Relaxed structures from a DFT study of the reaction O-MoCl4* + iPrOH → O-MoCl3(OiPr)* + HCl (co-reactant's ligand exchange; following O-H* + MoCl5 → O-MoCl4* + HCl; the grafted Mo is bonded to one O of the surface) on α-cristobalite SiO2(101) with 4.9 single silanols per nm²

They can include metastable forms and reference structures, such as a clean host or a free molecule. Learned potentials proposed many of the starting structures, and made any amorphous part.

A slab (C3Cl4H23MoO65Si32, net moment 1 μB), relaxed in r2SCAN+rVV10 with the first 40 atoms held:
128
Lattice="12.8567 0 0 -2.0524 12.6918 0 0 0 27.5" pbc="T T F"
H 7.08 2.814 6
H 3.353 5.987 6
H -0.375 9.16 6
H 8.755 12.333 6
H 1.73 0.184 6.474
H 10.859 3.357 6.474
H 7.132 6.53 6.474
H 3.405 9.703 6.474
O 5.86 1.102 7.332
O 2.133 4.275 7.332
O 11.262 7.448 7.332
O 7.535 10.621 7.332
Si 6.589 2.542 7.355
Si 2.862 5.715 7.355
Si -0.866 8.888 7.355
Si 8.264 12.061 7.355
Si 2.254 0.294 7.843
O 9.266 0.518 7.774
Si 11.383 3.467 7.843
O 5.539 3.691 7.774
Si 7.656 6.64 7.843
O 1.812 6.864 7.774
Si 3.929 9.813 7.843
O 10.942 10.037 7.774
O 0 2.816 7.898
O 9.129 5.989 7.898
O 5.402 9.162 7.898
O 1.675 12.335 7.898
Si 5.232 0.017 8.345
O 2.383 1.84 8.29
Si 1.505 3.19 8.345
O 11.512 5.013 8.29
Si 10.634 6.363 8.345
O 7.785 8.186 8.29
Si 6.907 9.536 8.345
O 4.058 11.358 8.29
O 7.806 2.577 8.414
O 4.078 5.75 8.414
O 0.351 8.923 8.414
O 9.48 12.096 8.414
Si 10.774 11.238 8.848
Si 9.103 1.718 8.85
O 10.408 2.67 8.865
Si 5.382 4.895 8.85
O 6.681 5.852 8.861
Si 1.651 8.063 8.854
O 2.949 9.025 8.863
O -0.773 12.187 8.867
O 5.228 0.632 9.844
O 1.531 3.8 9.839
O 10.666 7.007 9.822
O 6.956 10.195 9.812
O 8.878 1.142 10.342
O 1.479 7.476 10.35
O 10.529 10.662 10.335
O 5.223 4.327 10.351
O 9.286 5.288 11.237
O 5.481 8.508 11.165
Si 6.279 9.913 11.239
Si 4.605 0.433 11.32
O 0.101 2.151 11.303
Si 0.897 3.562 11.303
Si 10.024 6.729 11.272
O 1.721 11.73 11.334
O -0.119 4.776 11.631
O 8.971 7.904 11.622
O 5.251 11.109 11.583
O 3.629 1.655 11.698
Si 9.416 1.311 11.859
Si 5.726 4.564 11.874
Si 1.967 7.682 11.883
Si 11.037 10.825 11.86
O 10.883 0.663 12.001
O -0.348 10.169 11.985
O 7.189 3.929 12.12
O 3.448 7.097 12.124
O 5.861 6.134 12.23
O 2.066 9.264 12.224
O 9.548 2.865 12.272
Si 4.995 7.489 12.336
Si 1.165 10.588 12.32
O -1.66 12.376 12.285
O 5.796 0.396 12.416
Si 12.405 1.063 12.371
O 2.059 3.593 12.423
Si 8.743 4.262 12.377
O 11.191 6.776 12.39
O 7.425 9.909 12.376
Si 5.066 12.223 12.736
O 8.388 0.521 12.834
Si 3.421 2.809 12.83
O 4.664 3.84 12.836
Si -0.35 5.913 12.764
O 0.928 6.902 12.84
Si 8.738 9.042 12.751
O 10.009 10.036 12.825
O 12.553 1.731 13.843
O 8.972 4.942 13.839
O 5.236 8.229 13.771
O 1.255 11.158 13.857
H 6.132 8.162 14.133
H 9.879 4.911 14.177
O -0.718 5.217 14.189
O 8.369 8.349 14.177
H 4.914 10.494 14.175
O 4.827 11.46 14.17
O 3.362 2.241 14.328
H -0.235 4.423 14.439
H 8.779 7.503 14.386
H 0.04 1.161 14.545
H 2.763 1.541 14.626
H 3.509 11.874 15.168
Cl -0.699 9.421 15.446
H 6.9 1.222 15.589
H 5.328 2.06 15.588
Cl 2.585 9.087 15.596
Mo 1.07 10.828 15.669
Cl 1.659 0.063 15.811
O 2.772 12.166 15.761
C 6.043 1.515 16.202
C 5.401 0.298 16.833
H 6.412 2.176 16.989
H 5.171 11.861 17.009
H 4.538 0.585 17.434
C 4.325 12.155 17.635
Cl 1.099 10.853 17.961
H 3.853 11.26 18.036
H 6.764 0.054 18.467

A slab (C3Cl4H23MoO65Si32, net moment 1 μB), relaxed in r2SCAN+rVV10 with the first 40 atoms held:
128
Lattice="12.8567 0 0 -2.0524 12.6918 0 0 0 27.5" pbc="T T F"
H 7.08 2.814 6
H 3.353 5.987 6
H -0.375 9.16 6
H 8.755 12.333 6
H 1.73 0.184 6.474
H 10.859 3.357 6.474
H 7.132 6.53 6.474
H 3.405 9.703 6.474
O 5.86 1.102 7.332
O 2.133 4.275 7.332
O 11.262 7.448 7.332
O 7.535 10.621 7.332
Si 6.589 2.542 7.355
Si 2.862 5.715 7.355
Si -0.866 8.888 7.355
Si 8.264 12.061 7.355
Si 2.254 0.294 7.843
O 9.266 0.518 7.774
Si 11.383 3.467 7.843
O 5.539 3.691 7.774
Si 7.656 6.64 7.843
O 1.812 6.864 7.774
Si 3.929 9.813 7.843
O 10.942 10.037 7.774
O 0 2.816 7.898
O 9.129 5.989 7.898
O 5.402 9.162 7.898
O 1.675 12.335 7.898
Si 5.232 0.017 8.345
O 2.383 1.84 8.29
Si 1.505 3.19 8.345
O 11.512 5.013 8.29
Si 10.634 6.363 8.345
O 7.785 8.186 8.29
Si 6.907 9.536 8.345
O 4.058 11.358 8.29
O 7.806 2.577 8.414
O 4.078 5.75 8.414
O 0.351 8.923 8.414
O 9.48 12.096 8.414
Si 5.378 4.889 8.85
Si 10.776 11.239 8.849
Si 9.106 1.718 8.853
O 10.408 2.674 8.864
O 6.678 5.849 8.863
Si 1.652 8.063 8.853
O 2.95 9.026 8.865
O -0.771 12.187 8.866
O 5.227 0.642 9.836
O 1.534 3.846 9.813
O 10.671 7.005 9.824
O 6.912 10.202 9.816
O 8.92 1.141 10.35
O 5.202 4.277 10.333
O 10.546 10.676 10.345
O 1.487 7.481 10.354
O 0.162 2.128 11.229
O 9.256 5.318 11.242
O 5.5 8.514 11.211
Si 4.626 0.439 11.317
Si 0.894 3.573 11.263
Si 10.027 6.742 11.276
Si 6.277 9.934 11.272
O 1.798 11.703 11.358
O -0.161 4.746 11.611
O 9.002 7.937 11.627
O 3.607 1.63 11.689
O 5.253 11.113 11.68
Si 9.447 1.336 11.871
Si 5.718 4.505 11.852
Si 1.977 7.653 11.889
Si 11.069 10.849 11.865
O -0.313 10.194 11.985
O 10.925 0.722 12.059
O 7.187 3.882 12.089
O 3.46 7.073 12.133
O 5.858 6.08 12.161
O 9.572 2.898 12.258
Si 5.018 7.443 12.332
O 2.069 9.225 12.28
Si 1.205 10.574 12.336
O -1.62 12.4 12.284
O 5.83 0.475 12.392
Si 12.464 1.099 12.359
O 2.069 3.649 12.364
Si 8.727 4.269 12.365
O 11.198 6.767 12.393
O 7.463 9.941 12.367
O 8.421 0.549 12.842
Si 3.377 2.801 12.797
O 4.674 3.77 12.84
Si -0.355 5.879 12.756
O 0.941 6.847 12.83
Si 8.769 9.078 12.753
O 10.049 10.061 12.838
Si 5.072 12.276 12.789
O -0.22 1.815 13.81
O 8.919 4.941 13.837
O 5.278 8.07 13.806
O 1.299 11.168 13.871
H 6.2 8.196 14.075
O 2.982 2.214 14.245
H 9.813 4.896 14.199
O -0.697 5.174 14.182
O 8.383 8.389 14.177
O 4.789 11.563 14.228
H 0.618 1.659 14.268
H -0.332 4.295 14.335
H 8.817 7.564 14.413
H 3.577 1.647 14.762
H 4.357 12.134 14.886
H 3.472 10.16 14.959
Cl -0.379 9.189 15.325
H 4.09 8.176 15.534
O 2.78 9.724 15.491
Mo 0.998 11.007 15.683
H 1.843 7.247 15.813
Cl -0.787 12.404 15.835
Cl 4.597 0.158 16.026
C 3.428 8.631 16.267
C 2.388 7.622 16.68
H 4.957 9.955 17.011
H 2.903 6.781 17.148
H 1.674 8.024 17.397
C 4.248 9.219 17.394
H 4.82 8.418 17.867
Cl 1.113 10.605 17.927
H 3.625 9.689 18.153

A slab (C3Cl4H23MoO65Si32, net moment 1 μB), relaxed in r2SCAN+rVV10 with the first 40 atoms held:
128
Lattice="12.8567 0 0 -2.0524 12.6918 0 0 0 27.5" pbc="T T F"
H 7.08 2.814 6
H 3.353 5.987 6
H -0.375 9.16 6
H 8.755 12.333 6
H 1.73 0.184 6.474
H 10.859 3.357 6.474
H 7.132 6.53 6.474
H 3.405 9.703 6.474
O 5.86 1.102 7.332
O 2.133 4.275 7.332
O 11.262 7.448 7.332
O 7.535 10.621 7.332
Si 6.589 2.542 7.355
Si 2.862 5.715 7.355
Si -0.866 8.888 7.355
Si 8.264 12.061 7.355
Si 2.254 0.294 7.843
O 9.266 0.518 7.774
Si 11.383 3.467 7.843
O 5.539 3.691 7.774
Si 7.656 6.64 7.843
O 1.812 6.864 7.774
Si 3.929 9.813 7.843
O 10.942 10.037 7.774
O 0 2.816 7.898
O 9.129 5.989 7.898
O 5.402 9.162 7.898
O 1.675 12.335 7.898
Si 5.232 0.017 8.345
O 2.383 1.84 8.29
Si 1.505 3.19 8.345
O 11.512 5.013 8.29
Si 10.634 6.363 8.345
O 7.785 8.186 8.29
Si 6.907 9.536 8.345
O 4.058 11.358 8.29
O 7.806 2.577 8.414
O 4.078 5.75 8.414
O 0.351 8.923 8.414
O 9.48 12.096 8.414
Si 9.104 1.72 8.842
O 10.409 2.672 8.864
Si 5.379 4.891 8.853
O 6.68 5.848 8.863
Si 1.65 8.065 8.857
O 2.951 9.022 8.864
Si 10.775 11.238 8.85
O -0.774 12.189 8.866
O 5.248 0.629 9.844
O 1.547 3.825 9.827
O 10.666 7.01 9.822
O 6.93 10.175 9.823
O 8.877 1.137 10.324
O 5.211 4.299 10.349
O 10.545 10.671 10.344
O 1.464 7.502 10.362
O 0.113 2.151 11.238
O 9.248 5.329 11.238
Si 4.632 0.386 11.314
Si 0.897 3.567 11.275
Si 10.017 6.753 11.272
O 5.497 8.505 11.251
Si 6.277 9.923 11.274
O 1.763 11.676 11.303
O -0.126 4.763 11.622
O 8.994 7.946 11.629
O 5.263 11.131 11.614
O 3.622 1.595 11.678
Si 9.423 1.337 11.83
Si 5.724 4.519 11.872
Si 1.959 7.673 11.899
Si 11.05 10.848 11.87
O 10.885 0.669 11.971
O -0.335 10.197 12.012
O 7.193 3.896 12.112
O 3.436 7.069 12.105
O 9.589 2.898 12.207
O 5.829 6.084 12.23
Si 12.403 1.087 12.317
O 2.05 9.24 12.308
Si 1.184 10.591 12.345
O -1.654 12.407 12.277
O 5.792 0.366 12.435
O 2.062 3.57 12.399
Si 8.743 4.266 12.359
O 11.189 6.77 12.388
Si 4.98 7.451 12.377
O 7.448 9.941 12.385
O 8.39 0.597 12.816
Si 3.41 2.762 12.779
O 4.685 3.742 12.844
Si -0.361 5.895 12.76
O 0.924 6.869 12.845
Si 8.754 9.077 12.768
O 10.029 10.07 12.845
Si 5.105 12.244 12.785
O 12.558 1.837 13.759
O 8.966 4.909 13.839
O 1.297 11.257 13.844
O 5.15 8.087 13.854
H 9.878 4.904 14.161
O -0.732 5.175 14.173
H 6.046 8.217 14.189
O 8.395 8.384 14.192
O 3.214 2.124 14.277
H -0.333 4.315 14.344
O 5.072 11.6 14.257
H 8.824 7.554 14.419
H 12.636 1.256 14.527
H 2.326 1.789 14.479
H 4.465 10.882 14.485
H 6.241 1.557 14.636
H 3.992 0.941 15.271
Cl -0.281 9.3 15.416
C 6.169 1.765 15.702
Mo 1.084 11.111 15.686
Cl -0.76 12.637 15.658
O 4.332 0.191 15.817
H 5.554 2.657 15.844
Cl 3.001 9.796 15.841
H 7.171 1.981 16.072
H 4.194 12.41 16.363
C 5.603 0.59 16.467
C 5.346 0.913 17.921
H 4.619 1.722 18.013
Cl 0.897 11.084 17.97
H 6.283 1.242 18.374
H 4.987 0.049 18.473

A slab (C3Cl4H23MoO65Si32, net moment 1 μB), relaxed in r2SCAN+rVV10 with the first 40 atoms held:
128
Lattice="12.8567 0 0 -2.0524 12.6918 0 0 0 27.5" pbc="T T F"
H 7.08 2.814 6
H 3.353 5.987 6
H -0.375 9.16 6
H 8.755 12.333 6
H 1.73 0.184 6.474
H 10.859 3.357 6.474
H 7.132 6.53 6.474
H 3.405 9.703 6.474
O 5.86 1.102 7.332
O 2.133 4.275 7.332
O 11.262 7.448 7.332
O 7.535 10.621 7.332
Si 6.589 2.542 7.355
Si 2.862 5.715 7.355
Si -0.866 8.888 7.355
Si 8.264 12.061 7.355
Si 2.254 0.294 7.843
O 9.266 0.518 7.774
Si 11.383 3.467 7.843
O 5.539 3.691 7.774
Si 7.656 6.64 7.843
O 1.812 6.864 7.774
Si 3.929 9.813 7.843
O 10.942 10.037 7.774
O 0 2.816 7.898
O 9.129 5.989 7.898
O 5.402 9.162 7.898
O 1.675 12.335 7.898
Si 5.232 0.017 8.345
O 2.383 1.84 8.29
Si 1.505 3.19 8.345
O 11.512 5.013 8.29
Si 10.634 6.363 8.345
O 7.785 8.186 8.29
Si 6.907 9.536 8.345
O 4.058 11.358 8.29
O 7.806 2.577 8.414
O 4.078 5.75 8.414
O 0.351 8.923 8.414
O 9.48 12.096 8.414
Si 5.378 4.889 8.85
Si 10.776 11.24 8.849
Si 9.106 1.719 8.853
O 10.408 2.675 8.864
O 6.678 5.849 8.863
Si 1.652 8.064 8.854
O 2.949 9.026 8.865
O -0.771 12.186 8.867
O 5.227 0.641 9.837
O 1.536 3.846 9.814
O 10.669 7.005 9.824
O 6.914 10.202 9.816
O 5.202 4.276 10.333
O 10.542 10.678 10.344
O 8.921 1.141 10.35
O 1.487 7.482 10.355
O 0.158 2.129 11.227
O 9.252 5.321 11.242
O 5.495 8.518 11.209
Si 4.624 0.439 11.317
Si 0.892 3.573 11.262
Si 10.024 6.743 11.275
Si 6.274 9.937 11.27
O 1.792 11.705 11.359
O -0.161 4.749 11.608
O 9.001 7.94 11.627
O 3.607 1.633 11.686
O 5.252 11.119 11.672
Si 9.445 1.338 11.872
Si 5.716 4.507 11.852
Si 1.974 7.656 11.89
Si 11.064 10.851 11.865
O -0.319 10.194 11.983
O 10.923 0.725 12.065
O 7.184 3.885 12.093
O 3.457 7.077 12.139
O 5.854 6.083 12.158
O 9.569 2.901 12.257
Si 5.016 7.447 12.332
O 2.064 9.228 12.283
Si 1.197 10.576 12.336
O -1.622 12.402 12.285
O 5.826 0.474 12.394
Si 12.462 1.101 12.361
O 2.065 3.647 12.367
Si 8.724 4.271 12.366
O 11.195 6.767 12.394
O 7.457 9.941 12.368
O 8.417 0.552 12.841
Si 3.376 2.802 12.796
O 4.67 3.774 12.84
Si -0.358 5.879 12.754
O 0.937 6.85 12.832
Si 8.765 9.08 12.754
O 10.044 10.065 12.838
Si 5.07 12.276 12.787
O -0.217 1.82 13.81
O 8.918 4.943 13.838
O 5.28 8.073 13.805
O 1.283 11.173 13.87
H 6.202 8.2 14.074
O 2.985 2.21 14.244
H 9.813 4.899 14.199
O -0.699 5.169 14.178
O 8.378 8.392 14.178
O 4.791 11.553 14.221
H 0.627 1.674 14.26
H -0.342 4.285 14.325
H 8.816 7.569 14.418
H 3.582 1.643 14.757
H 3.448 10.123 14.945
H 4.355 12.116 14.884
Cl -0.42 9.216 15.324
H 3.997 8.099 15.464
O 2.746 9.696 15.473
Mo 0.987 11.009 15.683
H 1.72 7.249 15.781
Cl -0.774 12.43 15.861
Cl 4.607 0.141 16.023
C 3.367 8.566 16.217
C 2.301 7.588 16.639
H 4.962 9.819 16.947
H 2.8 6.721 17.076
C 4.231 9.105 17.334
H 1.623 8 17.385
H 4.781 8.277 17.786
Cl 1.125 10.589 17.922
H 3.641 9.59 18.11

A slab (C3Cl3H22MoO65Si32, net moment 1 μB), relaxed in r2SCAN+rVV10 with the first 40 atoms held:
126
Lattice="12.8567 0 0 -2.0524 12.6918 0 0 0 27.5" pbc="T T F"
H 7.08 2.814 6
H 3.353 5.987 6
H -0.375 9.16 6
H 8.755 12.333 6
H 1.73 0.184 6.474
H 10.859 3.357 6.474
H 7.132 6.53 6.474
H 3.405 9.703 6.474
O 5.86 1.102 7.332
O 2.133 4.275 7.332
O 11.262 7.448 7.332
O 7.535 10.621 7.332
Si 6.589 2.542 7.355
Si 2.862 5.715 7.355
Si -0.866 8.888 7.355
Si 8.264 12.061 7.355
Si 2.254 0.294 7.843
O 9.266 0.518 7.774
Si 11.383 3.467 7.843
O 5.539 3.691 7.774
Si 7.656 6.64 7.843
O 1.812 6.864 7.774
Si 3.929 9.813 7.843
O 10.942 10.037 7.774
O 0 2.816 7.898
O 9.129 5.989 7.898
O 5.402 9.162 7.898
O 1.675 12.335 7.898
Si 5.232 0.017 8.345
O 2.383 1.84 8.29
Si 1.505 3.19 8.345
O 11.512 5.013 8.29
Si 10.634 6.363 8.345
O 7.785 8.186 8.29
Si 6.907 9.536 8.345
O 4.058 11.358 8.29
O 7.806 2.577 8.414
O 4.078 5.75 8.414
O 0.351 8.923 8.414
O 9.48 12.096 8.414
Si 1.648 8.063 8.849
Si 10.776 11.24 8.843
Si 9.108 1.718 8.854
O 10.408 2.676 8.863
Si 5.377 4.893 8.857
O 6.68 5.847 8.864
O 2.95 9.021 8.867
O -0.77 12.186 8.867
O 5.249 0.63 9.843
O 1.545 3.848 9.813
O 10.644 7.004 9.826
O 6.949 10.162 9.829
O 1.433 7.48 10.338
O 10.534 10.672 10.333
O 8.947 1.133 10.352
O 5.185 4.33 10.36
O 0.168 2.101 11.188
Si 4.655 0.386 11.32
Si 0.895 3.549 11.251
O 9.254 5.331 11.284
Si 10.028 6.751 11.296
O 5.519 8.502 11.276
Si 6.324 9.908 11.289
O 1.841 11.642 11.325
O -0.169 4.702 11.618
O 5.312 11.117 11.632
O 3.619 1.564 11.695
O 9.017 7.948 11.68
Si 11.091 10.844 11.835
Si 9.458 1.343 11.877
Si 5.701 4.511 11.888
Si 1.967 7.607 11.859
O -0.296 10.176 11.924
O 3.454 7.015 11.999
O 10.939 0.732 12.105
O 7.171 3.877 12.071
Si 12.49 1.09 12.341
O 9.566 2.906 12.25
O 5.822 6.067 12.306
O 2.071 9.17 12.296
Si 1.218 10.53 12.304
O -1.588 12.395 12.259
O 5.837 0.407 12.42
O 2.063 3.581 12.365
Si 8.705 4.268 12.384
O 11.23 6.763 12.377
Si 4.971 7.435 12.371
O 7.489 9.92 12.404
O 8.43 0.554 12.842
Si 3.379 2.743 12.786
O 4.666 3.715 12.848
Si -0.353 5.847 12.755
O 0.967 6.78 12.816
Si 8.821 9.093 12.816
O 10.091 10.095 12.848
Si 5.114 12.239 12.779
O -0.129 1.796 13.795
O 1.313 11.166 13.827
O 8.82 4.891 13.874
O 5.161 8.035 13.866
H 4.929 8.954 14.049
H 0.794 1.83 14.088
O 2.962 2.128 14.231
H 9.703 5.08 14.212
O -0.706 5.152 14.181
O 4.916 11.427 14.17
H -0.411 4.244 14.308
O 8.694 8.489 14.308
H 7.928 7.938 14.496
H 3.574 1.569 14.732
H 4.413 11.844 14.883
H -1.833 11.705 15.041
Cl -0.113 8.937 15.109
Mo 1.211 10.773 15.62
C 10.788 12.06 16.046
Cl 4.596 0.032 16.059
H 0.302 0.406 16.151
H 9.703 12.023 16.159
Cl 2.886 9.453 16.35
H 11.175 10.139 16.941
O 0.026 11.209 16.901
C -1.417 11.193 17.095
C -1.682 11.628 18.517
H 10.107 11.536 18.721
H -1.39 12.668 18.661
H -1.139 11.003 19.225

A slab (C3Cl3H22MoO65Si32, net moment 1 μB), relaxed in r2SCAN+rVV10 with the first 40 atoms held:
126
Lattice="12.8567 0 0 -2.0524 12.6918 0 0 0 27.5" pbc="T T F"
H 7.08 2.814 6
H 3.353 5.987 6
H -0.375 9.16 6
H 8.755 12.333 6
H 1.73 0.184 6.474
H 10.859 3.357 6.474
H 7.132 6.53 6.474
H 3.405 9.703 6.474
O 5.86 1.102 7.332
O 2.133 4.275 7.332
O 11.262 7.448 7.332
O 7.535 10.621 7.332
Si 6.589 2.542 7.355
Si 2.862 5.715 7.355
Si -0.866 8.888 7.355
Si 8.264 12.061 7.355
Si 2.254 0.294 7.843
O 9.266 0.518 7.774
Si 11.383 3.467 7.843
O 5.539 3.691 7.774
Si 7.656 6.64 7.843
O 1.812 6.864 7.774
Si 3.929 9.813 7.843
O 10.942 10.037 7.774
O 0 2.816 7.898
O 9.129 5.989 7.898
O 5.402 9.162 7.898
O 1.675 12.335 7.898
Si 5.232 0.017 8.345
O 2.383 1.84 8.29
Si 1.505 3.19 8.345
O 11.512 5.013 8.29
Si 10.634 6.363 8.345
O 7.785 8.186 8.29
Si 6.907 9.536 8.345
O 4.058 11.358 8.29
O 7.806 2.577 8.414
O 4.078 5.75 8.414
O 0.351 8.923 8.414
O 9.48 12.096 8.414
Si 1.648 8.063 8.848
Si 10.776 11.24 8.843
Si 9.108 1.718 8.855
O 10.408 2.676 8.863
Si 5.377 4.893 8.857
O 6.68 5.847 8.864
O 2.95 9.021 8.867
O -0.771 12.187 8.866
O 5.252 0.639 9.839
O 1.539 3.85 9.811
O 10.645 7.005 9.826
O 6.946 10.162 9.83
O 1.429 7.475 10.334
O 10.539 10.669 10.333
O 8.954 1.132 10.354
O 5.185 4.332 10.361
O 0.168 2.106 11.2
Si 4.655 0.39 11.315
Si 0.893 3.555 11.252
O 9.26 5.328 11.284
Si 10.029 6.751 11.295
O 5.524 8.497 11.278
Si 6.325 9.905 11.292
O 1.845 11.643 11.306
O -0.17 4.707 11.623
O 5.309 11.11 11.642
O 3.616 1.564 11.695
O 9.016 7.946 11.679
Si 11.098 10.841 11.835
Si 9.461 1.341 11.882
Si 5.702 4.51 11.889
Si 1.97 7.605 11.852
O -0.287 10.178 11.924
O 3.455 7.007 11.988
O 10.943 0.734 12.118
O 7.173 3.878 12.068
Si 12.496 1.087 12.349
O 9.565 2.904 12.256
O 5.822 6.065 12.314
O 2.083 9.171 12.277
Si 1.232 10.531 12.291
O -1.583 12.393 12.253
O 5.837 0.409 12.415
O 2.069 3.593 12.357
Si 8.706 4.267 12.384
O 11.231 6.769 12.378
Si 4.968 7.432 12.371
O 7.494 9.918 12.405
O 8.43 0.55 12.842
Si 3.377 2.747 12.784
O 4.67 3.711 12.849
Si -0.351 5.855 12.757
O 0.97 6.787 12.816
Si 8.826 9.091 12.814
O 10.097 10.092 12.846
Si 5.11 12.239 12.782
O -0.11 1.775 13.81
O 1.358 11.167 13.81
O 8.818 4.895 13.873
O 5.142 8.034 13.868
H 4.917 8.955 14.046
H 0.82 1.839 14.082
O 2.942 2.138 14.225
H 9.701 5.083 14.213
O -0.706 5.168 14.186
O 4.898 11.436 14.178
H -0.389 4.27 14.333
O 8.703 8.488 14.308
H 7.948 7.922 14.493
H 3.545 1.583 14.743
H 4.399 11.863 14.886
Cl -0.136 8.967 15.086
Mo 1.128 10.84 15.605
H 12.76 0.303 15.856
Cl 4.531 0.081 16.059
H 10.894 10.545 16.184
Cl 2.713 9.544 16.558
O -0.181 11.38 16.704
C 10.591 12.577 16.855
C -1.61 11.222 16.97
H 9.523 12.468 17.05
H 0.204 0.578 17.587
C 11.123 10.574 18.328
H -1.195 9.628 18.355
H 10.069 10.374 18.526
H -1.351 11.233 19.108

A slab (C3Cl3H22MoO65Si32, net moment 1 μB), relaxed in r2SCAN+rVV10 with the first 40 atoms held:
126
Lattice="12.8567 0 0 -2.0524 12.6918 0 0 0 27.5" pbc="T T F"
H 7.08 2.814 6
H 3.353 5.987 6
H -0.375 9.16 6
H 8.755 12.333 6
H 1.73 0.184 6.474
H 10.859 3.357 6.474
H 7.132 6.53 6.474
H 3.405 9.703 6.474
O 5.86 1.102 7.332
O 2.133 4.275 7.332
O 11.262 7.448 7.332
O 7.535 10.621 7.332
Si 6.589 2.542 7.355
Si 2.862 5.715 7.355
Si -0.866 8.888 7.355
Si 8.264 12.061 7.355
Si 2.254 0.294 7.843
O 9.266 0.518 7.774
Si 11.383 3.467 7.843
O 5.539 3.691 7.774
Si 7.656 6.64 7.843
O 1.812 6.864 7.774
Si 3.929 9.813 7.843
O 10.942 10.037 7.774
O 0 2.816 7.898
O 9.129 5.989 7.898
O 5.402 9.162 7.898
O 1.675 12.335 7.898
Si 5.232 0.017 8.345
O 2.383 1.84 8.29
Si 1.505 3.19 8.345
O 11.512 5.013 8.29
Si 10.634 6.363 8.345
O 7.785 8.186 8.29
Si 6.907 9.536 8.345
O 4.058 11.358 8.29
O 7.806 2.577 8.414
O 4.078 5.75 8.414
O 0.351 8.923 8.414
O 9.48 12.096 8.414
Si 1.649 8.064 8.85
Si 10.777 11.239 8.848
Si 9.108 1.719 8.853
O 10.408 2.677 8.862
Si 5.377 4.893 8.856
O 6.68 5.848 8.863
O 2.949 9.023 8.867
O -0.771 12.187 8.866
O 5.235 0.631 9.844
O 1.543 3.845 9.812
O 10.639 7.01 9.824
O 6.944 10.174 9.819
O 8.944 1.133 10.348
O 1.444 7.488 10.346
O 10.563 10.674 10.347
O 5.184 4.332 10.358
O 0.148 2.132 11.223
Si 4.632 0.423 11.324
Si 0.888 3.573 11.253
O 9.219 5.36 11.28
Si 10.003 6.774 11.289
O 5.471 8.544 11.267
Si 6.288 9.944 11.268
O 1.784 11.691 11.342
O -0.163 4.75 11.587
O 5.287 11.17 11.577
O 3.617 1.62 11.692
O 9.003 7.985 11.657
Si 9.448 1.363 11.873
Si 5.695 4.539 11.886
Si 1.955 7.634 11.873
Si 11.069 10.864 11.869
O -0.319 10.194 12.039
O 10.924 0.749 12.111
O 7.158 3.896 12.083
O 3.437 7.042 12.057
O 9.561 2.931 12.221
O 5.823 6.104 12.27
O 2.064 9.205 12.288
Si 1.212 10.559 12.322
O -1.609 12.416 12.272
O 5.811 0.42 12.426
Si 12.471 1.113 12.371
O 2.055 3.627 12.363
Si 8.695 4.286 12.382
O 11.2 6.774 12.377
Si 4.968 7.466 12.374
O 7.454 9.962 12.379
Si -0.37 5.868 12.742
O 8.404 0.593 12.834
Si 3.37 2.792 12.795
O 0.924 6.843 12.83
Si 8.769 9.118 12.798
Si 5.102 12.262 12.756
O 4.654 3.77 12.855
O 10.054 10.104 12.862
O -0.165 1.809 13.827
O 8.827 4.893 13.876
O 5.217 8.065 13.863
O 1.368 11.183 13.859
H 4.967 8.976 14.062
O 4.941 11.394 14.115
H 0.728 1.761 14.198
O 2.958 2.181 14.235
O -0.709 5.142 14.156
H 9.713 5.059 14.218
H -0.416 4.231 14.269
O 8.57 8.492 14.273
H -1.09 8.329 14.414
H 7.712 8.09 14.452
H 3.607 1.737 14.803
H 4.59 11.822 14.907
C -1.273 8.141 15.473
H 10.544 7.834 15.58
Mo 1.407 11.185 15.658
H -0.617 7.34 15.813
H -1.633 10.228 15.893
Cl 4.899 0.388 15.976
O 0.364 9.715 16.084
C -1.03 9.4 16.28
Cl 3.139 9.97 16.513
Cl -0.233 12.499 16.548
C -1.266 9.214 17.764
H 10.544 8.956 17.933
H -0.64 8.405 18.145
H -1.042 10.127 18.313
